Relaxed structures from a DFT study of randomly placed Mo vacancies in Mo2N (I41/amd); 12.0 per 100 lattice sites, or 18% of the Mo sites

They can include metastable forms, forms that only their symmetry keeps from distorting, and reference structures, such as a clean host or a free molecule. Many lattices were held, and may come from another functional. Learned potentials proposed many of the starting structures, and made any amorphous part.

A periodic cell (105 Mo and 64 N atoms), relaxed in PBEsol with the lattice free:
169
Lattice="-6.2152 -10.3748 -3.9938 10.3311 -6.2137 -3.9795 2.0762 -6.2321 11.9933" pbc="T T T"
Mo 4.093 -16.624 -5.963
N 4.076 -14.466 -5.964
Mo 4.179 -12.316 -5.987
Mo 2.006 -14.601 -5.913
Mo 0.04 -14.48 -4.118
Mo 6.192 -12.398 -4.087
Mo -2.137 -12.52 -3.972
N 2.089 -10.62 -3.997
Mo -4.167 -10.364 -3.97
N -2.067 -10.436 -3.956
Mo 8.239 -10.365 -3.983
Mo 6.169 -8.261 -3.973
Mo 4.045 -14.657 -3.938
N 6.12 -14.492 -3.933
Mo 0.064 -10.501 -3.938
N 6.084 -10.362 -3.871
N 2.04 -14.594 -3.795
Mo 2.183 -12.534 -3.738
Mo 0.125 -8.316 -2.185
N 2.104 -8.254 -2.153
Mo 4.086 -16.636 -2.121
Mo -4.171 -12.435 -2.1
Mo 8.291 -12.438 -2.061
Mo 2.108 -10.294 -2.094
Mo -4.16 -8.28 -2.063
Mo 2.085 -6.173 -2.056
N 2.05 -16.568 -1.987
N 6.194 -16.596 -1.973
Mo 0.081 -12.451 -1.974
N 6.155 -12.443 -2.003
N -2.054 -8.323 -2.022
Mo 8.249 -8.303 -2.026
N 6.223 -4.012 -2.032
N -2.069 -12.475 -1.879
N 2.081 -12.304 -1.867
Mo -2.03 -10.406 -1.876
N 6.159 -8.276 -1.929
Mo 4.063 -8.238 -1.942
Mo -2.132 -6.215 -1.922
N 2.026 -4.126 -1.91
Mo 6.256 -14.491 -1.831
Mo 6.21 -10.372 -1.814
N 0.04 -8.246 -0.168
N 4.166 -4.177 -0.161
N 4.111 -16.534 -0.081
N 4.086 -12.429 -0.092
Mo -4.09 -10.408 -0.079
Mo -0.02 -10.361 -0.085
Mo 8.231 -10.364 -0.126
Mo -0.026 -6.2 -0.053
Mo 8.238 -6.239 -0.06
N -0.007 -4.066 -0.119
Mo 4.115 -18.823 -0.04
N 0.013 -16.564 0.018
Mo 4.234 -14.414 0.008
N -4.18 -12.444 -0.033
N 0.036 -12.415 0.03
N 8.368 -12.439 -0.002
Mo 4.189 -10.435 0.03
N 4.077 -8.305 0.035
N 8.316 -8.317 0.041
Mo 4.078 -6.2 0.024
Mo 0.036 -2.001 0.041
Mo 2.044 -16.757 0.089
Mo 6.203 -16.558 0.13
Mo 6.213 -12.42 0.058
Mo -2.063 -8.294 0.061
Mo 6.194 -8.327 0.13
Mo 2.1 -4.136 0.113
Mo -2.042 -12.415 0.204
Mo 6.212 -14.497 1.846
Mo 2.099 -18.63 1.907
Mo 6.206 -10.382 1.942
N 8.344 -10.393 1.939
Mo -2.046 -10.347 1.926
Mo -0.036 -8.239 1.878
Mo 6.229 -6.275 1.901
N 4.11 -18.672 1.993
Mo 6.11 -18.566 2.012
Mo 4.137 -16.59 1.968
Mo -2.09 -14.532 1.988
N 0.026 -14.524 2.033
N 4.088 -14.501 2.014
N 8.351 -14.549 1.968
Mo -4.169 -12.536 2.024
Mo 0.014 -12.54 2.027
Mo 4.137 -12.453 2.046
N 0.067 -10.313 1.97
Mo 4.17 -8.272 2.035
Mo 2.052 -6.164 1.987
Mo -0.019 -4.12 1.962
Mo 4.071 -4.135 1.982
Mo -0.068 -16.532 2.092
Mo 8.315 -12.443 2.092
N 4.083 -10.343 2.107
Mo 8.246 -8.319 2.124
N 0.024 -6.198 2.055
N 4.158 -6.207 2.107
N -0.002 -2.086 2.13
Mo 8.184 -16.617 2.168
Mo 2.054 -10.3 2.305
Mo -2.026 -12.476 3.79
Mo 6.207 -12.467 3.823
Mo -2.07 -8.268 3.839
Mo 6.217 -8.298 3.846
N 2.056 -14.585 3.874
N 6.206 -14.542 3.921
Mo 6.298 -20.788 4.029
N 2.057 -18.674 3.981
N 6.071 -18.709 4.014
Mo 6.237 -16.612 3.963
N -2.169 -14.532 4.026
N -2.028 -10.385 4.018
N 6.152 -10.393 4.016
Mo 8.314 -10.384 3.985
N 10.35 -10.365 3.957
N 2.034 -6.196 3.963
Mo 2.099 -4.111 3.967
Mo 2.034 -16.653 4.121
Mo -0.001 -14.574 4.104
Mo 4.102 -14.49 4.057
Mo 8.38 -14.458 4.056
Mo 2.042 -12.54 4.058
Mo 10.389 -12.312 4.148
Mo 0.08 -10.455 4.054
Mo 4.007 -10.458 4.173
Mo 4.123 -6.16 4.167
N 2.04 -10.382 4.336
Mo 4.106 -12.572 5.879
N -2.121 -12.476 5.89
Mo -0.014 -12.533 5.945
N 6.178 -12.473 5.914
N 2.052 -8.321 5.853
N 6.154 -8.306 5.907
Mo 4.007 -8.197 5.926
Mo 2.01 -6.129 5.911
N -2.173 -16.623 5.965
Mo -0.015 -16.626 5.958
Mo 1.999 -14.567 5.955
Mo 6.342 -14.594 5.995
Mo 8.295 -12.445 6.013
N 10.348 -12.372 6.047
N 2.129 -16.638 6.075
N 6.161 -16.564 6.096
Mo 8.321 -16.571 6.106
Mo -2.015 -14.563 6.099
N 2.046 -12.443 6.083
Mo 6.302 -10.384 6.117
Mo 0.113 -8.298 6.096
N 1.948 -4.145 6.07
Mo -0.013 -14.555 7.891
N 4.145 -12.481 7.916
Mo 10.26 -12.444 7.943
N 12.361 -12.418 7.887
Mo 1.946 -8.333 7.909
Mo 6.216 -8.21 7.932
Mo 4.091 -6.213 7.881
Mo -2.081 -12.522 7.995
N 0.002 -12.456 8.015
Mo 6.233 -12.405 7.981
Mo 8.229 -10.324 8.042
N 4.068 -8.316 7.98
Mo 2.073 -12.409 8.121
N 8.238 -12.435 8.146
Mo 4.268 -10.393 8.093
N 0 -8.341 8.153
Mo 1.926 -10.419 9.83
N -0.04 -10.339 9.872
Mo 4.21 -8.305 10.068

A periodic cell (105 Mo and 64 N atoms), relaxed in PBEsol with the lattice free:
169
Lattice="-8.2822 4.179 -7.9455 8.2936 4.169 -7.9616 0.0155 -12.4365 -7.9094" pbc="T T T"
Mo -0.05 -4.112 -21.826
N 0.052 -2.018 -21.76
Mo -2.06 -4.089 -19.95
N 2.109 -6.16 -19.82
N -2.05 -2.01 -19.835
N 2.097 -2.033 -19.803
Mo 4.187 -6.262 -19.671
Mo -4.171 -6.131 -19.716
Mo -0.007 -1.939 -19.67
Mo 0.036 -6.2 -19.59
Mo 0.038 -0.059 -17.952
N -2.066 -4.122 -17.888
Mo -0.048 -4.114 -17.939
N 2.117 -4.111 -17.87
N 2.079 0.089 -17.853
Mo 0.045 4.17 -17.917
Mo -2.131 -6.287 -17.794
Mo 2.078 -6.111 -17.785
Mo -4.065 -4.054 -17.843
Mo 2.067 -2.114 -17.776
N -2.016 0.124 -17.818
Mo 0.055 -6.304 -15.99
Mo -4.246 -6.182 -16.047
N 4.195 -4.099 -16
Mo 4.193 -6.112 -15.9
N -4.116 -4.164 -15.871
N -0.069 -4.158 -15.924
Mo 4.162 -2.102 -15.886
Mo -0.03 -2.045 -15.87
N 4.155 0.017 -15.876
N 0.042 4.247 -15.912
Mo 2.123 -8.268 -15.849
Mo 6.264 -8.244 -15.778
Mo -6.237 -4.157 -15.846
Mo 2.066 -4.133 -15.826
Mo -1.964 -0.055 -15.817
Mo 1.972 -0.059 -15.817
N 0.037 0.08 -15.826
Mo 2.073 4.244 -15.756
Mo -0.104 6.281 -15.84
Mo -4.322 -8.216 -14.189
Mo -0.019 -8.285 -14.103
N -4.118 -2.034 -14.061
N -0.034 2.106 -14.129
Mo -2.083 6.345 -14.051
N -4.087 -6.193 -13.99
Mo 2.081 -6.177 -14.024
Mo 6.275 -6.242 -13.989
Mo 2.032 -2.095 -13.99
Mo -4.155 0.049 -13.99
Mo -1.999 1.958 -13.973
Mo 1.956 2.141 -13.971
Mo 2.066 6.152 -13.992
Mo 4.246 -8.252 -13.933
N -0.04 -6.253 -13.908
Mo -6.203 -6.24 -13.886
Mo -4.141 -4.091 -13.861
Mo -0.065 -4.147 -13.895
Mo 4.081 -4.095 -13.881
N -0.042 -2.053 -13.868
N 4.162 2.119 -13.874
N -4.146 2.195 -13.862
Mo 0.018 4.198 -13.892
Mo -2.086 -6.59 -13.774
N 4.16 -6.189 -13.815
Mo -6.147 -2.063 -13.832
Mo -2.101 -1.992 -13.844
N 4.152 -2.041 -13.835
Mo 4.066 0.004 -13.807
N 0.024 6.288 -13.746
Mo -2.066 -4.147 -12.054
N 6.237 -2.078 -12.123
Mo 2.1 4.188 -12.061
N 2.104 -10.259 -11.966
N 2.094 -6.258 -11.992
Mo -6.113 -4.097 -11.956
Mo 2.029 -4.123 -12.006
Mo -2.103 0.047 -12.017
Mo 2.076 -0.001 -12.036
Mo -0.01 2.057 -12.02
N -2.064 6.235 -11.971
N -2.034 -10.302 -11.879
Mo -4.137 -6.097 -11.926
Mo 6.183 -4.092 -11.854
N 2.086 -2.057 -11.87
Mo -4.161 -2.015 -11.896
Mo 6.18 -0.044 -11.901
N -2.083 2.147 -11.902
N 2.068 2.095 -11.904
Mo 0.078 -10.305 -11.755
N -2.071 -6.226 -11.815
Mo 0.01 -6.158 -11.811
N -6.224 -2.071 -11.758
Mo 4.152 -2.066 -11.778
N -2.06 -2.035 -11.778
Mo 0.045 -2.014 -11.845
Mo -6.158 -0.019 -11.836
Mo -4.224 2.101 -11.836
Mo 4.173 2.094 -11.8
Mo 4.191 -6.13 -11.738
Mo -1.894 4.202 -11.71
N -6.204 2.129 -11.644
N -6.233 4.231 -10.19
Mo 4.186 4.224 -10.15
Mo -4.305 4.211 -10.125
N 2.124 -8.23 -9.973
Mo 2.032 -6.183 -10.002
Mo -4.156 -4.172 -9.989
Mo 0.064 -4.154 -10.002
N -2.061 -4.126 -9.975
Mo 6.142 -1.979 -10.003
Mo -4.174 0.047 -10.031
N 2.073 0.013 -9.99
Mo 0.074 0.08 -10.028
Mo 4.099 0.057 -10.034
N 2.118 4.17 -9.991
N 6.282 4.182 -9.96
Mo 2.109 -10.286 -9.927
N -2.066 -8.264 -9.921
N 2.092 -4.109 -9.927
Mo 4.1 -4.139 -9.942
N -2.066 0.052 -9.896
Mo 6.248 2.043 -9.881
Mo -1.953 -10.258 -9.815
Mo 0.071 -8.243 -9.793
Mo -2.017 -6.274 -9.777
N -6.222 -0.009 -9.805
N 6.226 0.034 -9.805
Mo 2.112 2.089 -9.797
Mo -2.11 2.221 -9.826
Mo -2.08 -2.037 -9.703
N -2.115 4.171 -9.66
N -4.353 4.092 -8.18
N 0.012 4.14 -8.241
N 4.185 4.2 -8.082
Mo 0.019 -6.136 -7.958
N 4.206 -4.088 -7.982
Mo -4.053 -2.055 -7.996
N 0.082 0.005 -7.997
N 4.102 0.012 -7.975
Mo 4.113 1.969 -8.019
Mo 0.069 2.163 -8.022
Mo 0.046 -10.353 -7.91
Mo -1.953 -8.312 -7.905
Mo -2.016 -4.06 -7.935
N 0.053 -4.125 -7.931
Mo -0.034 -2.107 -7.892
Mo 4.256 -1.898 -7.927
N -4.115 0.018 -7.915
Mo -4.136 2.116 -7.94
Mo -2.015 0.066 -7.775
N 0.018 -8.249 -7.663
Mo -2.014 -2 -6.086
Mo 2.108 2.21 -6.084
N 0.111 -6.077 -5.996
Mo -0.045 0.037 -5.977
N 4.153 2.059 -5.954
Mo -2.062 2.162 -6.048
N 0.105 -2.041 -5.856
N 0.019 2.128 -5.923
N -4.151 2.236 -5.854
Mo -4.137 0.028 -5.809
Mo 2.121 -2.349 -5.725
Mo 0.04 -6.176 -4.131
Mo -2.001 0.048 -4.084
N -2.015 -2.122 -4.01
Mo 0.13 -2.177 -3.809
Mo 0.172 0.089 -2.143
N 0.066 -0.019 -0.098

A periodic cell (105 Mo and 64 N atoms), relaxed in PBEsol with the lattice free:
169
Lattice="-8.2858 8.3508 0.0014 2.1009 2.1155 -11.9532 -10.2902 -10.372 -3.9079" pbc="T T T"
Mo -14.458 -1.966 -14.057
Mo -10.178 -2.039 -14.033
Mo -14.362 2.188 -13.955
N -12.37 -1.99 -13.898
Mo -12.46 0.086 -13.852
N -8.175 2.261 -13.861
Mo -10.267 -6.176 -13.815
N -8.183 -6.192 -13.814
Mo -8.198 -4.056 -13.821
N -8.274 -2.051 -13.847
Mo -16.483 0.072 -13.841
N -12.24 2.142 -13.843
Mo -12.318 4.241 -13.781
Mo -12.363 -4.067 -13.738
Mo -6.068 0.006 -12.219
Mo -2.161 4.195 -12.158
Mo -6.03 -4.079 -12.051
Mo -6.229 4.202 -12.127
N -14.443 -2.039 -11.976
N -6.156 -2.014 -11.971
N -1.998 -1.993 -11.95
N -10.299 -1.888 -11.989
Mo -4.132 2.109 -11.968
Mo -10.298 -4.059 -11.893
Mo -4.027 -2.023 -11.917
Mo -2.082 0.045 -11.929
Mo -14.374 0.064 -11.938
N -10.27 2.038 -11.863
Mo -8.335 2.076 -11.859
N -6.208 2.107 -11.891
Mo 0.007 2.099 -11.894
N -14.419 2.156 -11.874
Mo -4.183 6.267 -11.89
N -2.029 6.252 -11.941
Mo -8.244 6.379 -11.908
Mo -6.171 8.341 -11.926
Mo -8.28 -6.197 -11.783
Mo -12.347 -2.072 -11.802
Mo -8.226 -2.028 -11.824
Mo -12.208 2.108 -11.793
N -2.046 2.155 -11.85
N -6.203 6.265 -11.761
N -10.286 -6.157 -11.663
Mo -8.238 -4 -10.108
N -6.179 0.034 -10.13
Mo -4.103 0.006 -10.131
Mo 0.044 0.118 -10.08
N -6.172 4.13 -10.101
Mo -12.274 4.201 -10.053
Mo -4.192 4.173 -10.059
Mo -12.359 -4.044 -10.011
Mo -10.244 -1.894 -9.956
Mo -16.508 0.039 -9.963
N -2.056 4.202 -10.049
Mo -10.332 6.214 -9.96
N -6.148 -4.136 -9.931
Mo -14.507 -2.032 -9.892
N -14.381 0.03 -9.863
N -2.028 -0.006 -9.871
N -10.342 0.102 -9.861
N -10.284 4.236 -9.907
Mo -8.241 4.172 -9.944
N -6.212 8.307 -9.864
N -10.29 -8.224 -9.848
N -10.315 -4.038 -9.845
Mo -6.158 -2.048 -9.835
Mo -8.231 0.072 -9.832
Mo -14.409 2.127 -9.786
Mo -6.132 2.112 -9.82
Mo -2.056 2.114 -9.793
Mo -10.245 2.159 -9.831
Mo -12.394 2.148 -8.129
N -7.828 4.113 -8.147
N -8.266 -4.114 -8.023
N -4.078 -4.096 -8.002
Mo -16.512 -2.02 -8.019
Mo -8.239 -1.992 -7.96
Mo -4.153 -2.048 -7.972
Mo -6.232 -0.025 -8.04
N -4.142 0.051 -8.046
Mo -4.094 2.137 -8.019
Mo 0.006 2.124 -7.973
N -4.177 4.217 -7.985
Mo -2.002 4.23 -7.965
Mo -4.04 6.257 -7.993
N -8.269 8.34 -7.963
N -8.227 -8.278 -7.869
Mo -12.458 -6.235 -7.891
Mo -8.149 -6.196 -7.916
N -12.37 -4.115 -7.942
N -12.3 0.117 -7.901
Mo -10.226 0.15 -7.851
Mo -8.17 2.242 -7.944
Mo -10.373 -8.294 -7.803
Mo -14.429 -4.176 -7.756
Mo -10.328 -4.165 -7.76
Mo -6.163 -4.089 -7.81
Mo -14.321 0.115 -7.831
Mo -2.04 0.068 -7.815
Mo -6.228 8.438 -7.792
N -8.212 0.075 -7.678
N -8.298 6.224 -6.178
N -12.362 -1.994 -6.111
Mo -14.399 2.168 -6.072
N -8.42 2.469 -6.106
Mo -10.311 -6.143 -6.013
Mo -14.368 -1.994 -6.038
Mo -3.982 -0.023 -5.997
N -4.233 2.063 -5.978
N -12.308 2.19 -6.05
Mo -10.259 6.28 -5.955
Mo -12.383 -4.064 -5.891
Mo -8.17 -4.134 -5.91
Mo -4.124 -4.063 -5.908
Mo -10.33 -2.09 -5.86
Mo -6.174 -2.089 -5.946
N -16.528 -2.024 -5.918
N -8.275 -1.969 -5.908
Mo -0.021 0.011 -5.895
Mo -12.347 0.068 -5.859
Mo -2.052 2.071 -5.889
Mo -4.115 4.163 -5.888
N -4.195 6.247 -5.917
Mo -6.343 6.321 -5.948
N -12.352 -6.192 -5.841
N -8.203 -6.196 -5.816
N -4.121 -2.017 -5.835
Mo -16.477 0.073 -5.758
Mo -10.215 2.307 -5.74
Mo -6.134 4.104 -4.062
Mo -14.404 -4.115 -4.03
Mo -6.101 -4.139 -3.982
Mo -12.233 -2.095 -4.017
N -6.285 -2.116 -3.951
N -14.37 -2.042 -3.984
Mo -2.067 -0.057 -4.013
Mo -14.362 0.046 -3.993
N -14.385 2.103 -3.953
Mo -4.13 2.098 -3.964
Mo -12.316 2.166 -3.968
Mo -8.325 6.201 -4.049
Mo -10.175 -8.279 -3.901
N -10.238 -6.161 -3.915
Mo -8.4 -2.302 -3.942
N -2.183 -2.031 -3.934
N -10.202 2.138 -3.875
N -6.152 2.2 -3.941
N -6.252 6.275 -3.902
Mo -12.322 -6.226 -3.772
N -10.317 -2.07 -3.779
Mo -16.487 -2.021 -3.831
N -2.091 2.061 -3.769
Mo -10.439 4.387 -3.773
Mo -8.174 -6.244 -3.714
N -6.251 -0.007 -2.151
Mo -0.078 -0.017 -2.146
Mo -4.141 4.225 -2.084
N -5.967 -4.164 -1.981
Mo -6.145 -2.091 -1.967
Mo -8.358 -0.193 -1.981
N -2.116 -0.101 -1.972
Mo -4.144 0.029 -1.983
Mo -10.505 2.089 -1.974
N -6.27 4.17 -2.011
Mo -6.264 2.048 -1.938
Mo -8.375 4.233 -1.926
N -10.48 4.269 -1.862
Mo -6.231 6.256 -1.828
N -0.01 0 -0.071
